Relaxed structures: amorphous SiO2/HfO2 with an oxide layer of 75% La and 25% Sc

Each slab has the added oxide between SiO2 below and HfO2 above. Learned potentials melted, quenched and relaxed it. DFT then relaxed only its middle, for up to 12 steps.

A slab (Hf24La6O108Sc2Si24), relaxed in r2SCAN:
164
Lattice="10.5 0 0 0 10.5 0 0 0 30" pbc="T T F"
O 4.485 0.013 5.027
O 4.401 7.62 5.089
O 4.502 2.638 5.573
Si 3.951 9.093 5.625
O 2.312 8.982 5.667
O 3.802 5.15 5.769
Si 5.057 1.201 6.024
O 6.688 1.162 6.189
O 2.048 3.235 6.401
Si 3.596 3.694 6.417
Si 4.222 6.594 6.37
O 0.42 6.954 6.804
Si 1.615 8.083 6.876
O 10.227 4.294 7.026
O 8.996 0.065 7.076
O 5.656 6.439 7.112
O 4.698 9.013 7.089
O 8.428 6.353 7.302
O 2.917 7.122 7.285
Si 7.608 0.792 7.505
O 4.47 0.941 7.541
Si 0.862 3.185 7.501
Si 9.959 5.845 7.543
O 0.477 1.61 7.684
O 0.916 9.347 7.677
Si 10.395 0.1 7.938
O 4.059 3.789 7.965
Si 6.963 6.134 8.005
Si 5.059 10.08 8.237
O 6.933 4.547 8.295
O 8.03 2.126 8.376
O 6.671 10.283 8.404
O 1.39 3.783 8.928
O 10.333 5.859 9.144
Si 7.281 3.27 9.252
O 6.98 6.956 9.393
O 9.943 0.046 9.483
Si 4.436 3.473 9.484
O 5.809 2.642 9.618
O 4.282 9.892 9.656
Si 1.065 5.066 9.844
O 2.266 6.165 10.04
O 4.593 4.897 10.226
O 3.392 2.653 10.414
O 1.833 0.084 10.489
O 8.007 3.58 10.64
O 4.746 7.328 10.677
Si 6.373 7.277 10.848
Si 0.253 0.212 10.86
Si 3.697 6.092 10.861
Si 3.304 10.076 10.955
O 0.808 4.347 11.254
O 0.022 1.707 11.477
O 7.102 8.538 11.513
O 10.174 9.573 11.849
O 3.966 0.72 12.002
Si 3.63 2.329 11.993
O 6.596 6.116 12.031
O 3.088 8.866 11.97
Si 0.712 3.006 12.141
O 3.221 5.824 12.379
O 2.188 2.614 12.711
O 9.77 6.125 12.724
O 4.767 3.17 12.776
La 7.335 3.498 12.778
La 1.183 7.646 12.942
Hf 8.479 9.02 12.965
O 10.237 3.512 13.344
O 7.397 0.066 13.536
Si 6.396 6.56 13.625
Sc 4.212 4.942 13.891
Si 10.095 5.088 13.878
O 4.952 7.163 14.028
La 4.284 9.495 14.117
O 6.257 5.055 14.239
O 7.499 7.57 14.181
O 9.889 8.502 14.22
O 0.865 5.655 14.739
O 2.245 8.632 14.673
O 7.679 2.251 14.882
O 8.861 4.849 14.923
Si 7.184 0.686 15.055
O 5.6 0.648 15.402
O 3.755 5.208 15.722
O 10.295 1.669 15.814
O 2.088 3.014 16.013
O 8.041 10.231 16.049
La 9.139 7.303 16.094
O 2.402 0.49 16.193
Hf 8.96 3.216 16.254
Si 1.315 1.688 16.471
Hf 1.903 4.958 16.525
O 4.206 9.023 16.486
Hf 2.07 8.94 16.65
La 4.992 6.896 17.001
O 0.044 9.116 16.962
O 2.264 7.012 17.117
O 0.047 4.142 17.196
Sc 4.55 0.765 17.277
Hf 9.337 0.192 17.544
O 8.181 1.916 17.655
O 8.089 4.455 17.731
O 5.389 2.629 17.774
O 7.63 7.572 17.801
O 0.647 1.268 18.002
O 2.59 4.691 18.343
O 3.135 1.829 18.436
O 10.216 6.571 18.407
Hf 6.975 3.18 18.84
O 2.39 9.459 18.838
O 5.654 5.074 18.907
O 5.181 10.405 18.903
Hf 9.75 4.642 19.058
O 4.27 7.521 19.146
Hf 3.972 3.521 19.17
O 8.925 9.857 19.256
Hf 8.88 7.81 19.417
Hf 1.927 0.774 19.56
La 1.866 7.01 19.651
O 8.708 3.045 20.091
Hf 4.331 9.306 20.229
O 8.692 5.851 20.332
O 5.677 3.025 20.426
O 0.566 4.163 20.541
Hf 5.171 6.26 20.464
O 3.481 5.29 20.607
O 0.084 8.141 20.681
O 3.122 2.719 20.924
O 0.556 1.077 20.995
O 5.775 8.257 21.094
O 3.092 0.139 21.16
O 8.299 8.006 21.405
O 2.928 7.951 21.638
Hf 9.889 2.657 21.729
Hf 2.191 4.305 22.022
Hf 4.908 2.501 22.232
Hf 9.572 6.214 22.203
Hf 9.533 9.53 22.202
O 5.668 0.557 22.362
O 5.718 6.098 22.364
O 1.124 5.927 22.507
Hf 2.027 0.836 22.742
O 9.217 4.261 22.788
Hf 6.889 7.879 22.824
O 9.175 1.093 22.885
O 1.275 2.764 22.915
O 3.909 4.388 23.016
O 0.742 9.891 23.046
O 6.697 2.968 23.08
O 10.155 7.802 23.294
Hf 1.746 7.96 23.297
O 7.831 9.559 23.441
O 7.953 6.301 23.53
O 3.743 1.579 23.566
Hf 7.465 1.217 24
Hf 4.551 6.101 24.039
O 2.863 9.693 23.998
Hf 4.783 10.144 23.979
O 5.348 8.172 24.15
Hf 7.589 4.344 24.215
O 2.796 6.833 24.542
O 5.935 5.103 25.014
O 8.188 2.688 25.119
O 6.023 0.525 25.17

A slab (Hf24La6O108Sc2Si24), relaxed in r2SCAN:
164
Lattice="10.5 0 0 0 10.5 0 0 0 29" pbc="T T F"
O 0.985 2.749 5.055
O 1.237 5.369 5.182
O 4.037 5.784 5.253
O 2.121 0.061 5.429
O 10.129 0.573 5.43
O 2.299 7.861 5.407
O 9.185 4.072 5.638
O 6.572 4.59 5.741
Si 2.515 6.272 5.73
O 8.583 8.67 5.734
Si 1.067 1.28 5.764
O 7.373 2.01 5.817
Si 0.334 4.105 5.752
O 6.233 7.219 5.801
Si 5.492 5.781 6.067
Si 7.741 3.559 6.269
Si 1.964 9.177 6.304
Si 9.562 9.841 6.343
O 6.373 9.893 6.274
Si 7.108 8.425 6.433
Si 7.122 0.737 6.832
O 0.416 9.106 6.854
O 1.441 1.63 7.333
O 2.531 6.176 7.348
O 8.574 0.166 7.359
O 0.587 4.054 7.353
O 5.068 5.57 7.627
O 2.905 9.26 7.63
O 7.752 3.458 7.924
O 3.155 3.699 7.898
O 7.347 8.009 7.993
O 6.284 1.317 8.089
Si 1.657 3.068 8.07
Si 3.575 5.255 8.182
Si 6.679 2.676 8.928
Si 3.119 9.894 9.109
O 3.622 0.87 9.432
O 5.402 3.49 9.384
O 8.482 6.096 9.515
Si 7.65 7.517 9.49
O 1.467 2.833 9.657
O 4.17 8.819 9.717
O 3.401 5.527 9.766
O 1.641 9.719 9.816
O 6.199 7.19 10.154
O 8.332 8.713 10.295
O 7.308 2.192 10.416
O 9.79 3.853 10.433
La 3.873 2.685 10.781
Si 8.94 5.223 10.803
Si 5.133 8.194 10.813
Si 0.356 2.701 10.858
O 0 1.024 10.987
Si 1.015 10.192 11.196
Si 3.132 6.107 11.263
O 1.689 6.82 11.255
O 7.676 4.617 11.601
La 7.905 10.339 11.727
O 9.722 6.287 11.752
O 4.204 7.227 11.767
O 0.12 8.961 11.81
Si 7.199 3.088 11.89
O 5.797 9.224 11.852
Si 0.407 7.329 12.12
O 2.234 0.082 12.234
O 1.072 3.014 12.231
O 3.372 4.844 12.234
O 5.649 3.122 12.379
O 8.261 2.228 12.779
O 0.694 7.259 13.677
Si 2.727 10.389 13.799
O 5.968 5.868 13.925
O 7.469 9.702 13.932
Hf 4.468 4.657 13.96
O 4.062 0.817 14.071
La 10.369 2.512 14.134
La 5.532 7.989 14.064
O 3.114 8.873 14.193
O 3.003 3.173 14.648
O 1.495 0.454 14.695
O 3.51 6.152 14.96
Si 4.081 2.085 15.129
Sc 1.984 7.338 15.081
O 5.419 3.055 15.179
O 8.841 4.115 15.239
O 9.467 0.852 15.52
Hf 7.952 9.992 15.771
O 6.929 8.203 16.154
Si 9.91 4.665 16.31
O 0.008 6.156 16.252
Sc 0.584 10.396 16.35
O 0.464 3.387 16.454
O 9.632 8.986 16.541
O 3.873 1.486 16.647
O 6.701 0.715 16.747
La 7.176 2.926 16.777
O 1.774 8.565 16.867
O 9.165 4.364 17.775
Hf 10.391 7.625 17.801
O 4.904 8.819 17.874
O 1.322 1.09 17.958
Hf 6.656 7.696 18.001
O 8.877 1.533 18.142
O 5.068 6.311 18.065
Hf 3.09 2.399 18.206
O 1.627 6.503 18.187
O 8.541 6.839 18.15
Hf 3.331 7.637 18.319
Hf 10.408 2.757 18.458
O 4.625 3.444 18.739
O 1.803 3.748 18.688
O 7.34 9.328 18.991
La 5.311 0.182 19.085
O 10.373 9.364 19.131
O 7.031 4.18 19.168
Hf 8.646 0.212 19.622
Hf 5.308 5.101 19.639
Hf 8.573 5.365 19.603
O 2.908 9.05 19.596
Hf 1.496 10.425 19.704
Hf 1.405 5.353 19.773
O 3.174 1.315 19.913
O 10.203 4.082 19.997
O 3.366 6.273 20.067
O 6.822 6.563 20.122
O 10.346 6.652 20.068
O 7.009 1.269 20.154
O 10.439 1.334 20.177
O 1.608 0.122 21.777
O 5.117 0.126 21.775
O 8.618 0.125 21.771
O 1.606 5.374 21.779
O 5.115 5.379 21.775
O 8.613 5.378 21.782
O 1.611 2.646 21.977
O 5.114 2.65 21.967
O 8.612 2.653 21.969
O 1.621 7.899 21.974
O 5.12 7.902 21.966
O 8.623 7.9 21.974
Hf 3.363 1.535 22.263
Hf 6.865 1.534 22.256
Hf 10.36 1.532 22.26
Hf 3.37 6.786 22.261
Hf 6.87 6.785 22.262
Hf 10.37 6.783 22.267
Hf 1.612 4.118 23.363
Hf 5.115 4.12 23.357
Hf 8.612 4.119 23.362
Hf 1.621 9.368 23.363
Hf 5.122 9.368 23.358
Hf 8.623 9.371 23.358
O 3.366 0.159 23.731
O 6.874 0.159 23.726
O 10.364 0.157 23.732
O 3.362 5.41 23.729
O 6.861 5.411 23.734
O 10.364 5.407 23.739
O 3.366 2.97 23.788
O 6.861 2.969 23.785
O 10.358 2.966 23.789
O 3.376 8.218 23.789
O 6.869 8.219 23.787
O 10.374 8.215 23.795

A slab (Hf24La6O108Sc2Si24), relaxed in r2SCAN:
164
Lattice="10.5 0 0 0 10.5 0 0 0 29" pbc="T T F"
O 5.09 1.649 5.102
O 2.459 2.173 5.117
O 3.092 10.142 5.084
O 7.808 2.2 5.367
O 2.63 7.328 5.391
Si 3.602 1.123 5.587
O 6.095 4.151 5.628
O 10.441 2.784 5.682
O 9.418 0.23 5.845
Si 6.279 2.517 5.818
O 2.141 4.635 5.775
O 0.182 6.115 5.837
Si 3.26 8.761 5.934
Si 1.507 3.139 6.014
Si 9.194 1.832 6.143
Si 1.749 6.162 6.167
O 4.846 8.746 6.158
O 8.343 5.433 6.274
O 9.32 8.074 6.401
Si 6.777 5.261 6.619
O 6.265 6.781 6.574
O 7.219 9.412 6.697
Si 9.443 6.507 6.773
Si 8.832 9.543 6.798
Si 6.088 8.315 7.064
O 3.617 1.126 7.218
O 6.202 2.205 7.417
O 2.619 8.9 7.412
O 1.699 2.822 7.609
O 8.988 1.961 7.768
O 1.749 6.509 7.775
O 6.53 4.688 8.118
Si 3.077 2.262 8.245
O 4.138 3.494 8.345
O 9.324 9.931 8.296
O 9.465 6.393 8.405
Si 5.746 3.326 8.495
Si 2.61 7.685 8.487
O 5.972 8.357 8.697
O 3.969 6.852 8.8
Si 9.032 0.881 8.97
O 0.193 3.996 9.635
O 2.37 2.066 9.731
Si 5.202 7.376 9.748
O 7.662 0.77 9.801
Si 9.829 5.445 9.756
O 2.126 8.387 9.868
O 10.265 1.314 9.97
O 6.242 2.996 9.964
Si 0.812 2.6 10.227
O 4.906 0.865 10.446
O 8.432 5.035 10.44
O 6.058 6.18 10.357
Si 6.373 1.469 10.511
O 0.217 6.373 10.723
O 4.51 8.181 10.985
Si 2.932 8.361 11.303
Si 7.283 5.748 11.369
O 1.117 2.461 11.799
O 6.763 1.749 12.058
La 3.591 2.006 12.092
O 2.303 7.102 12.137
O 7.872 7.067 12.057
Si 0.649 6.864 12.216
O 2.668 9.698 12.18
La 0.28 0.107 12.538
O 6.766 4.749 12.53
O 10.454 8.309 12.562
O 7.771 10.093 13.214
Si 6.692 0.763 13.338
O 0.443 5.772 13.372
O 5.102 0.539 13.606
O 4.02 3.827 13.611
O 2.168 1.002 13.815
La 8.323 7.957 13.979
Sc 3.605 9.821 14.183
O 7.251 1.808 14.506
La 6.099 4.264 14.512
O 4.669 8.285 14.528
O 9.991 1.265 14.567
La 2.216 4.922 14.597
O 0.664 9.47 15.2
Si 8.564 1.31 15.381
O 6.875 6.449 15.419
Hf 1.35 1.038 15.583
O 1.857 6.998 15.811
O 2.189 2.871 15.986
O 9.728 7.415 16.01
O 8.231 10.355 16.029
Sc 5.225 7.404 16.086
Si 0.679 8.102 16.052
O 2.916 10.307 16.089
O 8.72 2.503 16.427
O 4.042 5.733 16.386
La 8.204 6.508 17.614
O 6.457 8.384 17.644
O 3.895 8.308 17.715
O 1.216 8.383 17.674
O 1.274 1.196 17.762
O 6.774 4.509 17.829
O 9.468 4.564 17.82
Hf 2.754 6.555 17.763
O 6.586 1.359 17.897
O 1.759 4.782 17.907
O 3.828 1.245 18.037
Hf 2.651 2.907 17.977
Hf 7.719 10.076 17.967
Hf 2.816 10.01 18.124
Hf 8.158 2.979 18.271
O 9.104 8.765 18.538
O 9.012 0.961 18.676
O 4.295 3.349 19.119
O 4.326 6.339 19.14
Hf 5.341 1.332 19.405
Hf 0.222 4.781 19.352
Hf 5.638 4.811 19.436
Hf 5.358 8.215 19.386
Hf 0.204 1.367 19.506
Hf 0.187 8.127 19.496
O 9.636 6.442 19.594
O 4.207 9.936 19.644
O 1.611 2.932 19.789
O 9.597 3.09 19.785
O 1.664 6.636 19.758
O 1.337 10.014 19.819
O 6.721 9.994 19.845
O 6.746 6.589 19.883
O 6.765 2.979 19.954
O 0.39 1.275 21.535
O 5.639 1.27 21.547
O 0.385 4.771 21.536
O 5.635 4.765 21.549
O 0.387 8.273 21.537
O 5.636 8.261 21.549
O 2.919 1.27 21.731
O 8.168 1.268 21.741
O 2.915 4.774 21.733
O 8.162 4.765 21.749
O 2.917 8.273 21.733
O 8.165 8.267 21.744
Hf 1.801 3.021 22.014
Hf 7.051 3.015 22.036
Hf 1.8 6.522 22.017
Hf 7.051 6.516 22.035
Hf 1.802 10.022 22.017
Hf 7.054 10.017 22.031
Hf 4.385 1.268 23.128
Hf 9.643 1.269 23.126
Hf 4.384 4.769 23.129
Hf 9.642 4.766 23.128
Hf 4.384 8.268 23.129
Hf 9.641 8.268 23.127
O 0.438 3.021 23.493
O 3.238 3.021 23.544
O 5.681 3.015 23.508
O 0.437 6.519 23.494
O 3.238 6.523 23.549
O 5.681 6.514 23.508
O 0.436 10.024 23.492
O 5.68 10.018 23.498
O 8.495 3.015 23.561
O 8.496 6.519 23.557
O 3.237 10.02 23.552
O 8.494 10.02 23.557

A slab (Hf24La6O108Sc2Si24), relaxed in r2SCAN:
164
Lattice="10.5 0 0 0 10.5 0 0 0 29" pbc="T T F"
O 4.387 8.602 5.045
O 2.157 7.042 5.185
O 7.006 9.18 5.21
O 1.742 9.541 5.263
O 4.971 0.527 5.455
O 9.665 8.575 5.473
Si 2.89 8.423 5.621
Si 5.517 9.542 5.762
O 5.868 2.868 5.9
O 2.182 4.626 5.925
O 10.315 5.756 5.865
O 10.125 0.453 5.993
O 7.888 6.806 5.969
Si 8.16 8.385 6.044
O 8.047 4.34 6.069
Si 0.329 9.527 6.083
O 3.144 2.26 6.208
Si 1.388 6 6.162
Si 4.702 1.822 6.367
O 0.4 2.81 6.383
Si 8.85 5.644 6.534
Si 1.938 3.24 6.688
Si 7.188 3.207 6.791
O 8.286 2.009 6.947
Si 9.874 1.693 6.965
O 3.113 8.473 7.238
O 5.635 9.435 7.375
O 8.072 8.752 7.638
O 0.643 9.047 7.62
O 1.496 6.551 7.694
O 4.987 1.571 7.959
O 8.966 5.626 8.157
Si 1.843 8.073 8.162
O 1.97 3.516 8.273
O 6.578 3.609 8.261
O 10.328 1.296 8.449
Si 6.776 9.222 8.502
Si 5.405 2.761 8.991
O 4.319 3.967 9.282
O 6.33 7.975 9.435
O 6.994 10.482 9.449
O 10.057 3.721 9.601
Si 2.735 3.759 9.699
Si 9.215 5.132 9.668
O 2.28 8.115 9.68
Si 9.798 2.134 9.761
O 8.243 2.049 10.038
O 5.754 2.106 10.401
O 7.809 5.146 10.393
O 2.302 5.161 10.401
La 5.844 6.082 10.408
O 10.297 6.115 10.413
Si 7.059 1.114 10.594
O 2.771 2.587 10.827
O 0.049 1.532 11.015
Si 2.216 8.508 11.233
Si 1.096 5.795 11.304
O 1.363 9.851 11.343
O 3.698 8.723 11.828
O 1.52 7.232 11.972
Si 0.642 0.565 12.123
O 7.199 0.701 12.106
Si 3.117 2.139 12.397
O 4.058 0.787 12.472
O 0.859 4.807 12.555
O 6.059 5.681 12.669
O 8.804 4.994 12.933
O 1.66 1.574 12.954
Si 3.861 9.772 13.103
O 10.155 0.014 13.245
O 3.819 3.239 13.303
Si 7.398 5.567 13.564
Si 10.203 4.621 13.682
O 5.233 9.457 13.878
O 7.798 7.118 13.964
O 2.59 9.661 14.062
La 6.539 1.157 14.208
O 10.146 3.16 14.303
La 10.04 8.122 14.474
Sc 0.169 1.284 14.827
O 7.043 4.588 14.829
Sc 6.424 8.195 14.922
O 10.342 5.599 14.988
La 4.504 4.375 15.201
O 7.277 9.894 15.351
O 8.754 1.508 15.709
O 1.487 7.558 15.808
O 10.448 9.999 15.805
O 5.441 2.311 16.142
O 2.475 4.674 16.098
O 5.348 7.078 16.148
O 1.752 1.494 16.171
La 8.755 3.779 16.375
O 8.844 8.069 16.445
La 2.287 9.596 16.36
Hf 1.155 5.908 16.768
Hf 8.659 10.285 16.837
O 9.782 5.619 17.668
Hf 1.837 2.291 17.946
O 0.17 3.3 17.918
O 4.029 9.069 17.881
O 7.055 3.764 17.981
O 7.268 0.965 18.137
Hf 5.717 2.306 18.134
Hf 5.435 7.539 18.071
O 7.186 8.906 18.08
O 3.698 3.119 18.159
O 9.842 0.365 18.393
Hf 8.863 7.402 18.403
O 0.273 8.157 18.355
O 7.043 6.384 18.553
O 2.075 0.48 18.839
O 1.781 5.524 18.753
O 4.393 6.157 18.939
O 5.184 0.802 19.546
Hf 0.046 4.635 19.548
Hf 3.511 4.577 19.606
Hf 0.287 9.656 19.582
Hf 6.968 10.116 19.637
Hf 7.351 4.769 19.717
Hf 3.662 9.915 19.656
O 9.076 6.015 20.003
O 1.813 3.373 20.112
O 8.88 3.461 20.115
O 5.47 3.663 20.054
O 5.447 8.73 20.082
O 8.843 8.887 20.084
O 2.071 8.772 20.212
O 0.168 4.666 21.768
O 3.669 4.667 21.77
O 7.17 4.663 21.769
O 0.176 9.917 21.764
O 3.675 9.912 21.765
O 7.17 9.915 21.767
O 0.169 2.141 21.962
O 3.672 2.139 21.956
O 7.167 2.138 21.96
O 0.166 7.389 21.963
O 3.669 7.387 21.966
O 7.174 7.385 21.957
Hf 1.92 3.256 22.248
Hf 1.919 8.503 22.248
Hf 5.422 8.504 22.249
Hf 8.919 8.506 22.248
Hf 5.418 3.258 22.25
Hf 8.918 3.256 22.251
Hf 0.171 0.668 23.349
Hf 3.672 0.668 23.347
Hf 7.168 0.67 23.351
Hf 0.165 5.918 23.354
Hf 3.666 5.918 23.355
Hf 7.17 5.92 23.352
O 1.917 4.622 23.724
O 5.416 4.626 23.725
O 8.917 4.626 23.724
O 1.924 9.872 23.72
O 5.423 9.875 23.722
O 8.923 9.879 23.716
O 1.923 1.814 23.772
O 5.417 1.819 23.778
O 8.917 1.818 23.778
O 1.913 7.064 23.778
O 5.422 7.067 23.776
O 8.915 7.07 23.783

A slab (Hf24La6O108Sc2Si24), relaxed in r2SCAN:
164
Lattice="10.5 0 0 0 10.5 0 0 0 29" pbc="T T F"
O 1.002 2.716 5.099
O 2.278 7.878 5.121
O 2.104 0.169 5.162
O 9.487 4.816 5.216
O 1.642 5.239 5.228
O 3.65 2.209 5.364
O 10.461 9.365 5.423
Si 0.465 4.179 5.641
Si 2.14 1.703 5.714
Si 1.547 9.244 5.703
O 4.192 6.049 5.806
Si 2.596 6.413 5.826
O 9.032 7.354 5.807
O 7.857 9.764 5.77
O 6.905 5.936 5.864
O 5.622 3.816 5.963
O 6.033 1.217 6.136
Si 8.516 5.862 6.077
Si 9.152 8.893 6.235
Si 4.952 2.414 6.312
Si 5.515 5.344 6.479
Si 6.982 0.121 6.838
O 0.287 3.91 7.231
O 2.01 1.713 7.35
O 1.738 9.137 7.306
O 2.138 6.531 7.381
O 8.753 5.523 7.641
O 6.092 9.52 7.668
O 8.085 0.843 7.821
O 4.447 2.524 7.862
O 9.304 9.105 7.87
O 5.449 5.414 8.115
O 3.814 0.083 8.23
Si 2.284 7.912 8.203
Si 9.769 4.477 8.331
Si 3.244 1.565 8.392
O 3.886 8.082 8.452
Si 4.805 9.402 8.639
Si 9.091 10.455 8.819
O 10.452 0.879 9.05
O 8.813 3.387 9.085
O 0.055 5.319 9.433
O 1.543 7.569 9.619
Si 5.85 5.212 9.69
O 2.491 1.859 9.758
O 6.104 3.569 9.914
O 7.464 5.463 10.137
O 5.445 9.684 10.072
Si 0.989 1.363 10.188
Si 7.715 3.78 10.214
O 8.591 10.028 10.285
Si 0.792 6.349 10.405
O 4.952 6.019 10.78
O 0.521 2.726 10.993
O 1.248 0.125 11.191
O 1.848 5.292 11.185
O 10.321 6.934 11.546
Si 4.931 9.844 11.577
O 3.959 0.628 11.742
O 8.211 3.426 11.691
Si 1.396 3.835 11.863
O 4.215 8.415 11.88
Si 5.087 7.012 12.147
O 2.78 3.092 12.321
O 6.663 7.32 12.327
La 8.544 9.394 12.451
O 6.22 10.092 12.534
La 8.465 5.833 12.584
Si 1.02 0.002 12.808
Si 3.368 1.672 12.869
O 10.075 0.715 13.006
O 0.339 4.25 13.008
Sc 9.306 2.588 13.231
O 0.906 8.993 13.268
O 4.318 6.519 13.487
O 2.141 0.878 13.586
La 1.753 6.874 13.562
O 4.546 1.873 13.929
O 7.833 1.266 14.051
O 8.925 7.415 14.255
Hf 5.844 0.452 14.396
O 8.422 4.342 14.37
O 10.154 2.683 15.23
O 4.914 9.407 15.26
O 2.531 6.953 15.522
Sc 4.472 7.442 15.521
O 7.749 9.593 15.649
Si 9.203 3.978 15.713
Hf 8.457 1.05 16.025
Hf 8.153 7.727 16.049
O 6.24 1.282 16.099
O 6.364 6.745 16.098
O 10.005 5.126 16.547
O 8.307 3.043 16.69
O 10.169 0.485 16.929
O 9.783 8.018 17.434
La 0.861 2.657 17.454
La 6.079 3.029 17.595
O 4.47 7.788 17.729
La 5.731 9.943 17.745
O 1.825 4.738 17.944
O 2.032 0.739 17.951
O 7.684 0.865 17.964
Hf 0.634 6.372 17.958
O 1.794 8.034 18.035
O 4.598 4.722 18.119
O 7.354 4.967 18.1
O 7.234 8.03 18.084
Hf 0.672 9.71 18.147
Hf 5.875 6.385 18.4
O 4.695 1.543 18.559
O 9.737 2.839 19.221
O 9.73 6.204 19.371
Hf 3.136 4.763 19.519
Hf 3.275 8.045 19.516
O 9.748 9.876 19.522
Hf 3.195 0.92 19.608
Hf 8.568 1.129 19.647
Hf 8.521 4.533 19.604
Hf 8.493 8.155 19.587
O 4.353 9.708 19.64
O 2.334 2.855 19.928
O 4.459 6.424 19.93
O 7.256 2.838 20.019
O 1.87 6.335 19.966
O 1.837 9.757 20.03
O 7.214 6.423 20.104
O 7.29 9.816 20.087
O 3.112 1.09 21.702
O 8.359 1.086 21.69
O 3.115 4.588 21.708
O 8.362 4.593 21.692
O 3.112 8.083 21.701
O 8.36 8.085 21.696
O 0.587 1.088 21.891
O 5.832 1.078 21.89
O 0.588 4.585 21.896
O 5.837 4.581 21.899
O 0.586 8.086 21.89
O 5.835 8.079 21.896
Hf 1.705 2.837 22.19
Hf 6.948 2.83 22.174
Hf 1.706 6.336 22.187
Hf 6.954 6.331 22.184
Hf 1.703 9.835 22.181
Hf 6.949 9.831 22.179
Hf 4.368 1.078 23.287
Hf 9.615 1.085 23.275
Hf 4.371 4.578 23.292
Hf 9.615 4.585 23.279
Hf 4.367 8.077 23.287
Hf 9.618 8.085 23.278
O 8.323 2.837 23.641
O 8.324 9.841 23.648
O 0.263 2.834 23.711
O 3.076 2.83 23.665
O 5.519 2.825 23.709
O 0.265 6.337 23.705
O 3.075 6.337 23.664
O 5.519 6.327 23.714
O 8.325 6.336 23.657
O 0.265 9.835 23.704
O 3.076 9.835 23.653
O 5.519 9.828 23.712

A slab (Hf24La6O108Sc2Si24), relaxed in r2SCAN:
164
Lattice="10.5 0 0 0 10.5 0 0 0 29" pbc="T T F"
O 3.56 4.599 5.084
O 1.228 3.155 5.287
O 6.222 5.467 5.338
O 5.62 2.829 5.41
O 1.014 5.761 5.437
O 0.452 0.403 5.682
Si 5.069 4.354 5.731
Si 2.032 4.522 5.736
O 6.392 0.08 5.795
O 8.871 6.285 5.752
O 6.923 8.059 5.859
O 0.21 8.219 5.942
Si 7.275 6.494 6.093
Si 0.953 1.858 6.248
Si 10.4 6.647 6.238
Si 6.131 1.59 6.362
Si 10.399 9.663 6.614
Si 7.186 9.444 6.674
O 8.786 9.761 6.785
O 2.431 1.623 6.857
O 7.603 1.926 6.922
O 10.278 2.245 7.302
O 4.848 4.446 7.337
O 2.263 4.556 7.348
O 5.017 1.381 7.516
O 8.531 4.134 7.677
O 7.056 6.276 7.685
Si 8.781 2.547 7.809
O 0.083 6.417 7.848
Si 3.51 1.493 8.05
O 0.661 9.747 8.06
O 6.623 9.384 8.209
Si 3.548 4.322 8.307
Si 7.683 5.137 8.616
O 3.064 0.186 8.859
O 3.448 2.837 8.954
O 8.725 1.984 9.318
Si 10.167 6.493 9.406
O 6.642 4.408 9.605
O 3.623 5.347 9.57
O 8.698 5.895 9.613
Si 0.497 9.423 9.625
Si 6.111 9.406 9.714
O 10.133 8.069 9.842
O 4.581 8.786 9.879
Si 3.317 9.759 10.159
O 0.648 5.603 10.346
O 1.906 8.936 10.292
O 10.424 0.239 10.394
O 6.054 0.357 10.353
Si 9.615 1.647 10.623
O 7.127 8.532 10.663
O 0.031 2.952 10.951
Si 6.45 4.633 11.213
Si 3.588 5.006 11.181
O 2.37 3.975 11.433
Si 0.781 4.325 11.438
O 3.381 0.076 11.558
O 4.938 4.213 11.591
O 6.542 6.186 11.594
O 8.602 1.385 11.878
Si 7.477 7.469 11.876
O 7.553 3.797 12.011
O 3.382 6.35 12.112
O 8.998 7.114 12.109
La 6.336 10.412 12.545
O 0.44 4.992 12.836
La 0.575 7.253 12.801
Si 8.084 2.576 12.934
O 4.09 8.71 13.136
O 7.034 8.284 13.206
Si 3.34 10.184 13.155
Si 3.697 7.156 13.56
O 6.822 1.897 13.68
O 4.354 0.743 13.803
O 1.895 10.091 13.836
O 9.237 2.969 13.92
O 2.299 7.216 14.35
O 4.921 6.499 14.365
O 4.969 3.436 15.114
O 10.007 8.572 15.056
O 6.389 10.098 15.283
Hf 5.596 1.44 15.417
La 7.595 8.267 15.48
Hf 0.92 9.844 15.611
La 2.334 3.289 15.724
Hf 5.296 5.178 15.814
La 8.88 3.748 15.987
O 0.541 4.579 16.097
O 7.256 5.886 16.08
O 0.599 1.186 16.232
O 3.828 1.31 16.461
O 7.274 1.926 16.508
O 3.491 5.282 16.63
La 0.418 6.61 17.255
O 1.456 9.005 17.262
O 8.678 7.858 17.821
O 5.76 4.854 17.922
O 9.042 5.226 17.994
O 5.678 7.512 18.008
O 9.22 2.666 18.14
O 2.149 2.779 18.055
Sc 0.419 1.403 18.301
Hf 7.347 6.22 18.328
Hf 7.615 1.338 18.411
Sc 4.023 6.261 18.384
O 9.379 0.111 18.549
Hf 3.632 1.225 18.451
O 5.583 2.001 18.463
O 2.239 6.973 18.451
O 4.146 9.833 18.802
O 1.866 0.309 19.146
O 7.069 10.085 19.297
Hf 2.182 8.798 19.363
Hf 8.954 8.924 19.511
Hf 5.625 3.661 19.645
O 0.508 5.069 19.595
Hf 5.603 8.76 19.617
Hf 9.264 3.997 19.675
O 3.869 4.843 19.747
Hf 2.062 3.887 19.767
O 7.345 4.915 19.89
O 0.294 8.17 19.933
O 7.472 2.43 20.111
O 0.378 2.535 20.141
O 7.382 7.596 20.086
O 3.794 2.382 20.167
O 3.905 7.69 20.153
O 2.113 3.626 21.771
O 5.616 3.63 21.768
O 9.107 3.632 21.773
O 2.129 8.875 21.764
O 5.623 8.879 21.764
O 9.115 8.88 21.771
O 2.118 1.1 21.96
O 5.622 1.103 21.959
O 9.12 1.102 21.963
O 2.122 6.348 21.964
O 5.622 6.351 21.967
O 9.121 6.354 21.974
Hf 3.87 2.217 22.249
Hf 0.369 2.216 22.254
Hf 7.37 2.222 22.252
Hf 0.374 7.463 22.254
Hf 3.873 7.466 22.251
Hf 7.37 7.469 22.256
Hf 2.124 10.128 23.349
Hf 5.623 10.131 23.349
Hf 2.119 4.88 23.357
Hf 5.618 4.88 23.357
Hf 9.117 4.881 23.361
Hf 9.121 10.133 23.354
O 0.363 3.584 23.727
O 3.869 3.586 23.724
O 7.363 3.588 23.729
O 0.378 8.834 23.721
O 3.877 8.837 23.722
O 7.367 8.839 23.728
O 0.371 0.775 23.78
O 3.871 0.779 23.774
O 7.373 0.782 23.777
O 0.373 6.026 23.786
O 3.868 6.029 23.782
O 7.368 6.031 23.786
